Relaxed point defects in SnSi2Ge7 (P21)

Each is one defect in a periodic cell, named by the atoms that it adds and removes. Nearby atoms may have rearranged, and its site needn't be the most stable one. Unless it was free, the lattice is the bulk crystal's, which may come from another functional.

One interstitial Sn atom (Ge42Si12Sn7, charge +2), loosely relaxed in r2SCAN:
61
Lattice="-6.9544 -6.6392 -0.002 3.4732 -6.6392 -10.0424 3.4812 -6.6392 10.0444" pbc="T T T"
Ge -2.339 -13.993 -8.146
Si 2.277 -6.636 -8.064
Ge -1.061 -13.409 -6.089
Ge -3.52 -12.002 -6.049
Ge 1.467 -9.887 -6.018
Ge 1.174 -7.44 -6.031
Sn -0.979 -10.737 -5.888
Ge -2.303 -14.175 -4.093
Ge -2.337 -7.438 -4.103
Ge 2.36 -13.28 -4.024
Ge 2.405 -10.814 -3.971
Ge -4.658 -10.741 -3.91
Ge 4.707 -9.99 -3.94
Ge 2.322 -6.658 -3.947
Ge -2.338 -9.865 -3.814
Si 1.267 -16.578 -2.053
Si 1.241 -9.951 -2.061
Ge 1.344 -14.173 -1.986
Sn -1.104 -13.242 -1.955
Ge -5.607 -7.509 -1.978
Si 1.199 -3.267 -1.954
Ge -1.029 -17.265 -1.928
Ge -1.059 -10.618 -1.884
Ge 1.305 -7.556 -1.904
Sn -1.126 -6.591 -1.946
Ge -1.086 -3.972 -1.918
Ge -4.486 -10.855 -0.172
Ge 2.424 -10.839 -0.181
Si 4.617 -9.903 -0.073
Si 2.362 -13.243 -0.026
Si -2.284 -9.937 0.04
Si -4.569 -6.616 -0.013
Si 2.375 -6.623 0.018
Si -2.308 -3.311 0.023
Ge 4.559 -14.183 0.114
Ge -2.36 -14.146 0.164
Ge -2.358 -7.527 0.174
Sn 1.148 -16.506 1.845
Ge 1.127 -13.894 1.921
Ge 5.616 -10.811 1.903
Ge -1.223 -4.238 1.946
Si -1.177 -13.256 2.043
Ge -1.26 -10.856 1.992
Sn 1.2 -9.938 1.961
Ge 1.148 -7.31 1.954
Si -1.156 -6.643 2.046
Sn 1.228 -3.347 1.958
Ge -2.274 -14.081 4.015
Ge 2.329 -13.263 3.965
Ge -2.235 -9.983 4.049
Ge 4.646 -9.921 4.041
Ge -2.194 -7.523 4.015
Ge 2.365 -6.618 3.967
Ge -4.532 -10.803 4.135
Ge 2.376 -10.812 4.139
Ge 1.173 -7.484 5.912
Ge -1.136 -13.248 6.018
Ge -1.103 -10.788 6.05
Ge 1.202 -9.935 6.093
Sn 2.37 -6.613 8.069
Ge -1.035 -10.853 9.856

One interstitial Sn atom (Ge42Si12Sn7, charge -2), loosely relaxed in r2SCAN:
61
Lattice="-6.9544 -6.6392 -0.002 3.4732 -6.6392 -10.0424 3.4812 -6.6392 10.0444" pbc="T T T"
Ge -2.335 -13.958 -8.104
Si 2.309 -6.694 -7.989
Ge -1.143 -13.245 -6.092
Ge 1.109 -7.478 -6.098
Ge 1.117 -9.934 -6.043
Ge -1.161 -10.794 -5.933
Ge -2.374 -14.147 -4.232
Ge 2.405 -13.236 -4.167
Ge -2.329 -7.424 -4.169
Ge 2.321 -10.783 -4.079
Ge 2.286 -6.664 -4.133
Ge -4.616 -10.803 -4.014
Ge -2.321 -9.874 -3.989
Ge 4.631 -9.94 -4.035
Ge 1.368 -14.085 -2.161
Si 1.263 -16.515 -2.113
Si 1.216 -9.998 -2.1
Si 1.244 -3.294 -2.061
Ge -1.082 -17.251 -2.029
Ge -1.114 -10.586 -1.985
Ge 1.342 -7.574 -2.047
Ge -5.605 -7.52 -2
Sn -1.107 -6.616 -1.995
Ge -1.074 -3.975 -1.97
Sn -2.166 -12.995 -1.891
Sn -0.605 -14.687 -0.406
Ge 2.337 -10.934 -0.205
Ge -4.535 -10.814 -0.17
Si 2.543 -6.59 -0.224
Si 2.388 -13.339 -0.115
Si 4.583 -10.121 0.009
Si -2.322 -9.874 -0.036
Si -4.615 -6.612 -0.025
Si -2.329 -3.292 -0.037
Ge 4.618 -14.151 0.136
Ge -2.39 -7.474 0.134
Ge 3.896 -8.072 1.174
Ge 1.084 -7.153 1.77
Sn 1.135 -16.588 1.922
Ge 1.179 -13.951 1.908
Ge -1.277 -10.829 1.923
Sn 1.19 -9.828 1.911
Si -1.182 -13.253 2.034
Ge 5.648 -10.946 1.996
Si -1.238 -6.596 2.024
Ge -1.346 -4.191 1.963
Sn 1.147 -3.314 1.961
Ge 2.378 -6.634 3.842
Ge 2.324 -13.164 3.931
Ge -2.234 -14.082 4.026
Ge -2.291 -9.94 3.981
Ge 4.688 -9.935 4.024
Ge -2.301 -7.458 3.971
Ge -4.57 -10.815 4.093
Ge 2.377 -10.721 4.095
Ge 1.214 -7.445 5.832
Ge -1.131 -13.213 6.021
Ge -1.131 -10.75 5.989
Ge 1.184 -9.895 6.057
Sn 2.367 -6.619 8.031
Ge -1.08 -10.832 9.823

One interstitial Ge atom (Ge43Si12Sn6, charge +2), relaxed in r2SCAN:
61
Lattice="-6.9544 -6.6392 -0.002 3.4732 -6.6392 -10.0424 3.4812 -6.6392 10.0444" pbc="T T T"
Ge -2.356 -13.983 -8.112
Si 2.288 -6.663 -8.005
Ge -1.169 -13.285 -6.085
Ge 1.162 -9.996 -6.02
Ge 1.167 -7.517 -6.019
Ge -1.124 -10.837 -5.888
Ge -2.371 -14.143 -4.141
Ge 2.291 -13.282 -4.061
Ge -4.655 -10.819 -3.99
Ge 2.311 -10.809 -4.02
Ge -2.344 -9.992 -3.953
Ge 4.617 -9.954 -3.965
Ge -2.432 -7.546 -4.022
Ge 2.305 -6.644 -4.034
Ge 1.257 -14.219 -2.055
Si 1.151 -9.929 -2.12
Ge -1.118 -17.285 -1.957
Si 1.189 -16.621 -2.043
Sn -1.178 -13.27 -1.981
Ge -5.665 -7.554 -1.983
Ge 1.298 -7.533 -1.99
Si 1.202 -3.321 -2.039
Ge -1.13 -10.646 -1.929
Sn -1.158 -6.63 -1.936
Ge -1.101 -4 -1.934
Ge 2.372 -10.841 -0.263
Ge -4.572 -10.871 -0.17
Si 2.306 -13.325 -0.09
Si -2.361 -9.961 0.004
Si 4.626 -9.948 -0.02
Si -4.631 -6.648 -0.019
Si 2.329 -6.642 -0.02
Si -2.339 -3.355 0.009
Ge 4.562 -14.211 0.131
Ge -2.411 -14.178 0.152
Ge -2.419 -7.552 0.168
Ge 1.051 -13.965 1.936
Ge 1.094 -7.283 1.931
Ge -1.258 -17.465 1.987
Sn 1.236 -16.594 1.972
Si -1.253 -13.275 2.042
Ge 3.239 -12.049 2.009
Ge -1.363 -10.873 1.987
Sn 1.08 -9.918 1.954
Si -1.231 -6.66 2.042
Ge -1.317 -4.25 1.978
Sn 1.142 -3.336 1.966
Ge -2.333 -14.111 4.012
Ge -2.334 -9.958 4.045
Ge -2.335 -7.489 4.001
Ge 2.315 -6.632 3.961
Ge 2.279 -13.347 4.092
Ge -4.616 -10.821 4.134
Ge 4.66 -9.94 4.072
Ge 2.331 -10.787 4.208
Ge 1.105 -7.48 5.9
Ge -1.205 -13.272 6.015
Ge -1.193 -10.807 6.034
Ge 1.099 -9.923 6.149
Sn 2.322 -6.63 8.054
Ge -1.077 -10.88 9.86

One interstitial Ge atom (Ge43Si12Sn6, charge -2), loosely relaxed in r2SCAN:
61
Lattice="-6.9544 -6.6392 -0.002 3.4732 -6.6392 -10.0424 3.4812 -6.6392 10.0444" pbc="T T T"
Ge -2.447 -13.979 -8.129
Si 2.185 -6.696 -8.004
Sn -2.275 -10.117 -7.945
Ge -1.193 -13.315 -6.107
Ge 1.186 -10.001 -5.988
Ge 1.211 -7.533 -5.986
Ge -1.089 -10.864 -5.783
Ge 2.286 -13.271 -4.164
Ge -2.325 -14.156 -4.117
Ge -2.427 -7.557 -4.064
Ge -4.65 -10.841 -3.994
Ge 2.331 -10.807 -4.018
Ge 2.348 -6.675 -4.019
Ge -2.338 -9.998 -3.875
Ge 4.644 -9.977 -3.95
Ge 1.404 -14.164 -2.074
Si 1.211 -9.953 -2.078
Ge 1.206 -7.55 -2.059
Si 1.148 -3.351 -2.068
Si 1.206 -16.585 -1.964
Sn -1.107 -13.295 -1.968
Ge -5.714 -7.577 -2.045
Sn -1.247 -6.65 -1.956
Ge -1.106 -17.279 -1.918
Ge -1.082 -10.662 -1.889
Ge -1.156 -4.016 -1.927
Ge -4.63 -10.882 -0.195
Ge 2.43 -10.841 -0.218
Si -4.668 -6.719 -0.055
Si 2.172 -6.66 -0.075
Si 2.319 -13.302 0.003
Si -2.396 -10.011 -0.004
Si 4.657 -9.902 0.025
Si -2.366 -3.392 0.025
Ge -2.547 -14.096 0.122
Ge 4.503 -14.256 0.172
Ge -2.442 -7.594 0.154
Ge 0.321 -14.874 0.626
Ge 1.063 -7.404 1.919
Si -1.158 -13.324 1.976
Ge -1.378 -10.888 1.975
Ge 5.635 -10.929 2.003
Sn 1.145 -10.089 1.977
Si -1.245 -6.71 2.011
Ge -1.339 -4.296 1.989
Sn 1.12 -3.342 1.969
Ge 1.317 -12.927 2.194
Ge -2.269 -14.149 3.938
Ge -2.351 -7.519 3.939
Ge 2.343 -6.672 3.901
Ge -4.614 -10.846 4.127
Ge -2.331 -9.988 4.056
Ge 4.67 -9.978 4.051
Ge 2.437 -13.294 4.232
Ge 2.382 -10.803 4.236
Ge 1.11 -7.482 5.863
Ge -1.206 -13.287 5.962
Ge -1.196 -10.798 6.084
Ge 1.113 -9.93 6.115
Sn 2.26 -6.648 8.079
Ge -1.094 -10.957 9.931

One interstitial Ge atom (Ge43Si12Sn6, charge +1, atomic moments summing to 0.5 μB), loosely relaxed in r2SCAN:
61
Lattice="-6.9544 -6.6392 -0.002 3.4732 -6.6392 -10.0424 3.4812 -6.6392 10.0444" pbc="T T T"
Ge -2.39 -13.967 -8.111
Si 2.244 -6.648 -8.002
Ge -1.17 -13.281 -6.089
Ge 1.168 -9.999 -6.019
Ge 1.158 -7.521 -6.004
Ge -1.124 -10.832 -5.892
Ge -2.361 -14.14 -4.137
Ge 2.292 -13.282 -4.068
Ge -4.647 -10.813 -3.991
Ge 2.316 -10.812 -4.035
Ge -2.34 -9.991 -3.952
Ge 4.622 -9.956 -3.967
Ge -2.427 -7.544 -4.015
Ge 2.313 -6.639 -4.033
Ge 1.272 -14.223 -2.059
Si 1.158 -9.92 -2.148
Ge -1.123 -17.297 -1.953
Si 1.182 -16.626 -2.046
Sn -1.162 -13.269 -1.985
Ge -5.667 -7.556 -1.976
Ge 1.295 -7.525 -1.997
Si 1.205 -3.326 -2.04
Ge -1.12 -10.644 -1.934
Sn -1.165 -6.621 -1.925
Ge -1.1 -3.999 -1.921
Ge 2.355 -10.831 -0.283
Ge -4.567 -10.876 -0.17
Si 2.288 -13.302 -0.09
Si -2.353 -9.965 0.004
Si 4.615 -9.958 -0.019
Si 2.334 -6.651 -0.021
Si -4.634 -6.648 -0.013
Si -2.345 -3.359 0.006
Ge -2.4 -14.183 0.147
Ge 4.533 -14.216 0.135
Ge -2.418 -7.554 0.174
Ge 1.069 -13.942 1.939
Ge 1.097 -7.305 1.931
Ge -1.265 -17.476 1.98
Sn 1.221 -16.57 1.973
Si -1.241 -13.275 2.041
Ge 3.199 -12.051 2.016
Ge -1.352 -10.872 1.988
Sn 1.104 -9.943 1.953
Si -1.224 -6.662 2.037
Ge -1.319 -4.25 1.969
Sn 1.139 -3.324 1.96
Ge -2.317 -14.112 4.015
Ge -2.327 -9.959 4.049
Ge -2.329 -7.485 3.994
Ge 2.322 -6.64 3.96
Ge 2.28 -13.347 4.11
Ge -4.612 -10.823 4.127
Ge 4.663 -9.941 4.067
Ge 2.338 -10.778 4.214
Ge 1.104 -7.486 5.899
Ge -1.201 -13.275 6.023
Ge -1.184 -10.811 6.045
Ge 1.112 -9.932 6.151
Sn 2.308 -6.647 8.063
Ge -1.087 -10.879 9.862

One interstitial Ge atom (Ge43Si12Sn6, charge -1, atomic moments summing to 0.5 μB), loosely relaxed in r2SCAN:
61
Lattice="-6.9544 -6.6392 -0.002 3.4732 -6.6392 -10.0424 3.4812 -6.6392 10.0444" pbc="T T T"
Ge -2.438 -13.981 -8.131
Sn -2.298 -10.099 -7.95
Si 2.192 -6.704 -8
Ge -1.191 -13.306 -6.11
Ge 1.18 -10.008 -5.995
Ge 1.196 -7.542 -5.991
Ge -1.098 -10.858 -5.787
Ge 2.307 -13.269 -4.157
Ge -2.342 -14.162 -4.138
Ge -2.411 -7.547 -4.052
Ge -4.653 -10.84 -3.994
Ge 2.327 -10.808 -4.02
Ge 4.636 -9.977 -3.952
Ge 2.336 -6.675 -4.024
Ge -2.344 -9.991 -3.879
Ge 1.361 -14.169 -2.099
Si 1.204 -9.957 -2.081
Si 1.159 -3.351 -2.059
Si 1.201 -16.596 -1.986
Sn -1.13 -13.282 -1.992
Ge -5.699 -7.58 -2.027
Ge 1.246 -7.555 -2.028
Ge -1.109 -17.29 -1.928
Ge -1.095 -10.653 -1.888
Sn -1.206 -6.64 -1.946
Ge -1.146 -4.008 -1.925
Ge -4.617 -10.882 -0.181
Ge 2.411 -10.842 -0.218
Si 2.319 -13.291 -0.047
Si -2.394 -9.983 0.002
Si 4.646 -9.945 0.018
Si -4.658 -6.707 -0.045
Si 2.221 -6.659 -0.04
Si -2.368 -3.391 0.021
Ge -2.494 -14.143 0.122
Ge 4.504 -14.255 0.168
Ge -2.428 -7.571 0.16
Ge 0.32 -14.871 0.564
Ge 1.08 -7.409 1.934
Si -1.203 -13.277 2.007
Ge 5.626 -10.943 2.004
Ge -1.388 -10.845 1.984
Sn 1.146 -10.09 1.984
Si -1.225 -6.703 2.019
Ge -1.336 -4.292 1.986
Sn 1.12 -3.34 1.974
Ge 1.258 -12.959 2.156
Ge 2.342 -6.672 3.922
Ge -2.28 -14.155 3.969
Ge -2.347 -7.507 3.95
Ge -4.618 -10.849 4.131
Ge -2.342 -9.976 4.068
Ge 4.664 -9.984 4.05
Ge 2.415 -13.31 4.203
Ge 2.383 -10.816 4.236
Ge 1.12 -7.496 5.877
Ge -1.196 -13.291 5.983
Ge -1.188 -10.808 6.074
Ge 1.121 -9.942 6.115
Sn 2.276 -6.656 8.083
Ge -1.1 -10.946 9.924

One interstitial Si atom (Ge42Si13Sn6, charge -2), loosely relaxed in r2SCAN:
61
Lattice="-6.9544 -6.6392 -0.002 3.4732 -6.6392 -10.0424 3.4812 -6.6392 10.0444" pbc="T T T"
Ge -2.409 -13.976 -8.111
Si 2.233 -6.683 -8.019
Ge -1.171 -13.292 -6.098
Ge 1.153 -10.012 -6.026
Ge 1.269 -7.544 -6
Ge -1.153 -10.823 -5.864
Ge -2.394 -7.551 -4.179
Ge -2.273 -14.151 -4.101
Ge 2.293 -10.829 -4.056
Ge 2.174 -13.308 -4.018
Ge -4.649 -10.838 -3.995
Ge 4.614 -9.975 -3.957
Ge 2.401 -6.671 -4.036
Ge -2.339 -9.992 -3.899
Si 1.173 -9.92 -2.157
Ge -5.59 -7.579 -2.056
Ge 1.174 -7.528 -2.112
Si 1.186 -16.611 -1.967
Sn -1.279 -6.656 -2.004
Si 1.176 -3.352 -2.046
Ge -1.121 -17.28 -1.922
Ge 1.293 -14.201 -1.861
Sn -1.151 -13.274 -1.893
Ge -1.106 -10.643 -1.887
Ge -1.139 -4.023 -1.912
Ge 2.431 -10.802 -0.355
Si 2.674 -13.191 -0.175
Ge -4.611 -10.913 -0.168
Ge 2.36 -17.558 -0.1
Si 2.101 -6.689 -0.086
Si 4.602 -9.919 -0.004
Si -4.639 -6.695 -0.025
Si -2.353 -3.402 0.019
Ge 4.751 -14.269 0.058
Ge -2.658 -14.155 0.084
Si -2.371 -10.023 0.051
Ge -2.43 -7.597 0.175
Si 0.284 -14.483 1.01
Sn 1.165 -10.302 1.941
Ge 1.039 -7.544 1.908
Sn 1.063 -16.662 2.02
Si -1.501 -13.408 2.01
Ge 1.772 -12.966 1.976
Ge -1.376 -10.985 2.015
Ge 5.541 -10.922 1.992
Si -1.222 -6.73 2.031
Ge -1.328 -4.31 1.981
Sn 1.122 -3.344 1.978
Ge 2.201 -6.717 3.945
Ge -2.433 -14.149 4.049
Ge -2.341 -7.522 3.981
Ge -4.639 -10.883 4.138
Ge -2.349 -10.012 4.058
Ge 4.632 -9.968 4.08
Ge 2.53 -13.236 4.205
Ge 2.361 -10.771 4.287
Ge -1.162 -13.274 5.936
Ge 1.013 -7.471 5.943
Ge -1.192 -10.796 6.088
Ge 1.106 -9.91 6.165
Sn 2.422 -6.643 7.987

One interstitial Si atom (Ge42Si13Sn6, charge +1, atomic moments summing to 0.5 μB), loosely relaxed in r2SCAN:
61
Lattice="-6.9544 -6.6392 -0.002 3.4732 -6.6392 -10.0424 3.4812 -6.6392 10.0444" pbc="T T T"
Ge -2.415 -13.955 -8.109
Si 2.217 -6.63 -8.004
Ge -1.176 -13.266 -6.099
Ge 1.177 -10.001 -6.022
Ge 1.198 -7.525 -6.001
Ge -1.125 -10.81 -5.911
Ge -2.34 -14.138 -4.134
Ge 2.301 -13.285 -4.078
Ge -4.638 -10.821 -3.993
Ge 2.322 -10.812 -4.034
Ge -2.331 -9.987 -3.955
Ge 4.628 -9.956 -3.964
Ge -2.419 -7.536 -4.007
Ge 2.333 -6.653 -4.025
Ge 1.275 -14.214 -2.067
Si 1.166 -9.941 -2.133
Ge -1.103 -17.289 -1.955
Si 1.2 -16.62 -2.043
Sn -1.154 -13.262 -1.978
Ge -5.646 -7.552 -1.982
Ge 1.31 -7.544 -1.992
Si 1.212 -3.325 -2.044
Ge -1.12 -10.638 -1.933
Sn -1.146 -6.631 -1.918
Ge -1.091 -4.005 -1.919
Ge 2.408 -10.843 -0.301
Ge -4.572 -10.876 -0.166
Si 2.356 -13.327 -0.128
Si -2.364 -9.954 -0.003
Si 4.629 -9.951 -0.024
Si 2.339 -6.655 -0.019
Si -4.64 -6.637 -0.002
Si -2.331 -3.359 0.008
Ge -2.396 -14.181 0.143
Ge 4.575 -14.219 0.127
Ge -2.422 -7.543 0.178
Ge 1.059 -13.889 1.929
Sn 1.079 -9.985 1.949
Ge 1.114 -7.332 1.932
Sn 1.168 -16.558 1.969
Si -1.262 -13.258 2.043
Si 2.857 -12.076 2.02
Ge -1.388 -10.864 1.987
Ge 5.619 -10.847 1.983
Si -1.209 -6.673 2.038
Ge -1.305 -4.258 1.973
Sn 1.144 -3.314 1.962
Ge -2.319 -14.117 4.019
Ge -2.337 -7.477 3.987
Ge 2.324 -6.646 3.964
Ge 2.345 -13.364 4.146
Ge -4.618 -10.826 4.125
Ge -2.339 -9.949 4.051
Ge 4.669 -9.946 4.069
Ge 2.368 -10.783 4.239
Ge 1.112 -7.494 5.904
Ge -1.191 -13.267 6.015
Ge -1.185 -10.803 6.038
Ge 1.112 -9.941 6.156
Sn 2.335 -6.644 8.054
Ge -1.082 -10.863 9.877

One interstitial Si atom (Ge42Si13Sn6, charge -1, atomic moments summing to 0.5 μB), loosely relaxed in r2SCAN:
61
Lattice="-6.9544 -6.6392 -0.002 3.4732 -6.6392 -10.0424 3.4812 -6.6392 10.0444" pbc="T T T"
Ge -2.442 -13.981 -8.129
Si 2.19 -6.701 -8.003
Ge -1.193 -13.285 -6.117
Ge 1.176 -10.006 -5.999
Ge 1.208 -7.541 -5.986
Ge -1.116 -10.827 -5.822
Ge 2.307 -13.273 -4.16
Ge -2.329 -14.153 -4.139
Ge -4.652 -10.841 -3.991
Ge 2.322 -10.81 -4.024
Ge 4.634 -9.972 -3.96
Ge -2.415 -7.546 -4.036
Ge 2.346 -6.675 -4.018
Ge -2.343 -9.991 -3.886
Ge 1.359 -14.174 -2.098
Si 1.205 -9.966 -2.078
Si 1.16 -3.348 -2.057
Si 1.189 -16.594 -1.981
Sn -1.125 -13.288 -1.983
Ge -5.705 -7.576 -2.027
Ge 1.252 -7.562 -2.027
Ge -1.116 -17.292 -1.933
Ge -1.095 -10.658 -1.894
Sn -1.2 -6.643 -1.936
Ge -1.144 -4.01 -1.923
Ge -4.616 -10.886 -0.182
Ge 2.406 -10.863 -0.213
Si 2.289 -13.32 -0.031
Si -2.393 -9.986 -0.001
Si 4.644 -9.956 0.015
Si -4.663 -6.706 -0.043
Si 2.227 -6.664 -0.041
Si -2.369 -3.393 0.021
Ge -2.488 -14.161 0.122
Ge 4.489 -14.258 0.173
Ge -2.432 -7.573 0.163
Si 0.343 -14.791 0.586
Ge 1.082 -7.415 1.931
Sn 1.158 -16.69 2.049
Si -1.182 -13.301 1.992
Ge -1.379 -10.862 1.976
Ge 5.622 -10.941 2.001
Sn 1.149 -10.096 1.985
Si -1.222 -6.704 2.019
Ge -1.333 -4.293 1.985
Sn 1.121 -3.34 1.972
Ge 1.272 -12.975 2.195
Ge -2.35 -7.505 3.948
Ge 2.348 -6.676 3.918
Ge -2.27 -14.161 3.961
Ge -4.616 -10.852 4.126
Ge -2.341 -9.979 4.057
Ge 4.666 -9.988 4.052
Ge 2.431 -13.306 4.241
Ge 2.383 -10.814 4.242
Ge 1.121 -7.497 5.874
Ge -1.198 -13.285 5.98
Ge -1.195 -10.801 6.074
Ge 1.118 -9.942 6.119
Sn 2.265 -6.657 8.086
Ge -1.103 -10.944 9.917

Ge in place of one Si atom (Ge43Si11Sn6, charge -2), loosely relaxed in r2SCAN:
60
Lattice="-6.9544 -6.6392 -0.002 3.4732 -6.6392 -10.0424 3.4812 -6.6392 10.0444" pbc="T T T"
Ge -2.338 -13.908 -8.143
Si 2.289 -6.642 -8.007
Ge -1.152 -13.256 -6.093
Ge 1.185 -9.902 -6.023
Ge 1.166 -7.44 -6.021
Ge -1.103 -10.794 -5.912
Ge -2.35 -14.15 -4.15
Ge -2.305 -7.479 -4.062
Ge 2.243 -13.331 -3.988
Ge -4.626 -10.8 -4.007
Ge 2.297 -10.842 -4.029
Ge 4.612 -9.984 -3.99
Ge -2.305 -9.944 -3.956
Ge 2.323 -6.633 -4.019
Si 1.206 -9.959 -2.059
Si 1.202 -3.327 -2.051
Ge -1.127 -17.292 -1.96
Si 1.192 -16.63 -2.037
Sn -1.124 -13.296 -1.978
Ge -5.637 -7.55 -1.982
Ge 1.293 -7.544 -1.98
Ge -1.104 -4.03 -1.961
Ge 1.338 -14.231 -1.9
Ge -1.102 -10.659 -1.924
Sn -1.19 -6.676 -1.82
Ge -4.568 -10.881 -0.175
Ge 2.376 -10.863 -0.169
Si -2.358 -3.296 -0.059
Si 2.341 -13.275 0.038
Si 4.607 -9.971 -0.003
Si -2.376 -9.917 -0.029
Si -4.513 -6.687 -0.035
Si 2.344 -6.656 -0.028
Ge -2.388 -14.192 0.15
Ge 4.567 -14.162 0.156
Ge -2.255 -7.509 0.478
Ge -1.368 -10.89 1.943
Ge 1.115 -7.355 1.9
Ge -1.327 -4.131 1.929
Sn 1.147 -3.254 1.935
Sn 1.167 -16.593 1.958
Ge 1.118 -13.954 1.977
Si -1.2 -13.297 2.046
Ge 5.652 -10.87 1.969
Sn 1.101 -9.977 1.955
Ge -0.564 -6.085 3.132
Ge 2.366 -6.705 3.944
Ge -2.264 -14.137 4.033
Ge 2.329 -13.257 4.003
Ge -2.348 -10 4.025
Ge 4.658 -9.972 4.033
Ge -2.341 -7.525 4
Ge -4.651 -10.877 4.088
Ge 2.343 -10.799 4.117
Ge 1.088 -7.516 5.899
Ge -1.121 -13.303 6.022
Ge -1.176 -10.825 6.027
Ge 1.145 -9.976 6.083
Sn 2.323 -6.646 8.051
Ge -1.079 -10.9 9.863

One interstitial Si atom (Ge84Si25Sn12, charge +2), relaxed in r2SCAN:
121
Lattice="0 -13.2784 0 -10.4276 0 10.0403 -10.4356 0 -10.0464" pbc="T T T"
Ge -11.749 -10.877 -8.058
Sn -9.292 -9.957 -8.076
Ge -9.336 -7.328 -8.112
Ge -11.752 -4.242 -8.066
Sn -9.299 -3.318 -8.078
Ge -9.337 -0.689 -8.112
Si -11.649 -6.655 -8.002
Si -11.649 -0.016 -8.005
Ge -8.126 -6.64 -6.093
Ge -8.121 -0.002 -6.094
Ge -12.75 -9.972 -6.011
Ge -12.751 -7.495 -6.045
Ge -12.751 -3.327 -6.022
Ge -12.75 -0.85 -6.043
Ge -8.091 -10.825 -5.918
Ge -8.1 -4.186 -5.921
Ge -16.254 -7.511 -4.141
Ge -9.302 -7.509 -4.142
Ge -11.587 -6.648 -4.06
Ge -16.255 -0.862 -4.141
Ge -9.298 -0.865 -4.14
Ge -11.585 -0.012 -4.052
Ge -11.586 -10.812 -4.018
Ge -4.652 -10.818 -4.003
Ge -16.23 -9.966 -3.962
Ge -9.276 -9.966 -3.963
Ge -4.686 -6.646 -4.033
Ge -11.586 -4.172 -4.028
Ge -4.672 -4.172 -4.009
Ge -16.237 -3.318 -3.973
Ge -9.278 -3.319 -3.966
Ge -4.655 -0.015 -4.04
Si -12.705 -9.99 -2.057
Si -12.753 -3.302 -2.119
Sn -15.065 -13.277 -1.977
Si -5.744 -9.976 -2.039
Ge -12.633 -7.573 -2.05
Ge -5.646 -7.564 -1.973
Sn -15.079 -6.633 -1.975
Sn -8.095 -6.635 -1.998
Ge -8.05 -4.013 -1.955
Si -5.746 -3.326 -2.037
Ge -12.599 -0.896 -2.002
Ge -5.639 -0.915 -1.984
Sn -8.098 -0.006 -1.983
Ge -15.017 -10.647 -1.94
Ge -8.052 -10.65 -1.946
Ge -15.039 -4.008 -1.945
Ge -18.468 -10.871 -0.156
Ge -11.51 -10.874 -0.173
Ge -4.557 -10.87 -0.156
Ge -18.476 -4.231 -0.158
Ge -11.522 -4.198 -0.241
Ge -4.554 -4.237 -0.168
Si -11.568 -6.682 -0.072
Si -16.248 -9.972 0.006
Si -9.286 -10 0.007
Si -2.34 -9.973 0.019
Si -18.531 -6.647 -0.013
Si -4.618 -6.649 -0.014
Si -16.263 -3.321 0.001
Si -9.272 -3.319 -0.012
Si -2.342 -3.332 0.012
Si -18.527 -0.009 -0.012
Si -11.565 -0.019 -0.025
Si -4.616 -0.008 -0.016
Ge -16.311 -7.556 0.148
Ge -9.322 -7.577 0.125
Ge -2.403 -7.557 0.173
Ge -16.305 -0.905 0.151
Ge -9.342 -0.902 0.151
Ge -2.4 -0.917 0.161
Ge -12.847 -7.337 1.937
Ge -5.833 -7.338 1.938
Ge -5.845 -0.675 1.935
Ge -12.79 -0.65 1.938
Ge -15.228 -10.863 1.987
Ge -8.262 -10.884 1.986
Sn -12.746 -9.994 1.968
Sn -5.804 -9.969 1.974
Si -8.16 -6.663 2.041
Si -15.161 -6.645 2.045
Si -10.76 -5.437 2.001
Ge -15.275 -4.242 1.984
Ge -8.236 -4.22 1.987
Sn -12.831 -3.298 1.958
Sn -5.752 -3.303 1.972
Si -15.123 -0.014 2.038
Si -8.162 -0.022 2.041
Ge -16.231 -9.976 4.04
Ge -9.259 -10.002 4.043
Ge -16.243 -7.501 4.008
Ge -9.234 -7.523 4.032
Ge -4.628 -6.644 3.961
Ge -16.248 -3.317 4.038
Ge -16.233 -0.842 3.998
Ge -9.263 -0.832 4.011
Ge -11.58 -0.003 3.973
Ge -4.627 -0.001 3.96
Ge -11.555 -10.818 4.144
Ge -4.6 -10.823 4.136
Ge -11.598 -6.722 4.073
Ge -4.595 -4.192 4.141
Ge -9.245 -3.313 4.06
Ge -11.561 -4.166 4.181
Ge -12.785 -0.844 5.919
Ge -12.847 -7.538 6.018
Ge -8.099 -6.65 6.027
Ge -8.106 -0.015 6.016
Ge -8.104 -10.815 6.051
Ge -12.764 -9.997 6.1
Ge -8.105 -4.177 6.055
Ge -12.807 -3.301 6.135
Si -9.217 -9.975 8.005
Si -9.217 -3.328 8.003
Ge -11.528 -10.653 8.118
Ge -9.11 -7.56 8.063
Sn -11.566 -6.636 8.107
Ge -11.524 -4.01 8.109
Ge -9.107 -0.916 8.061
Sn -11.57 -0.009 8.084
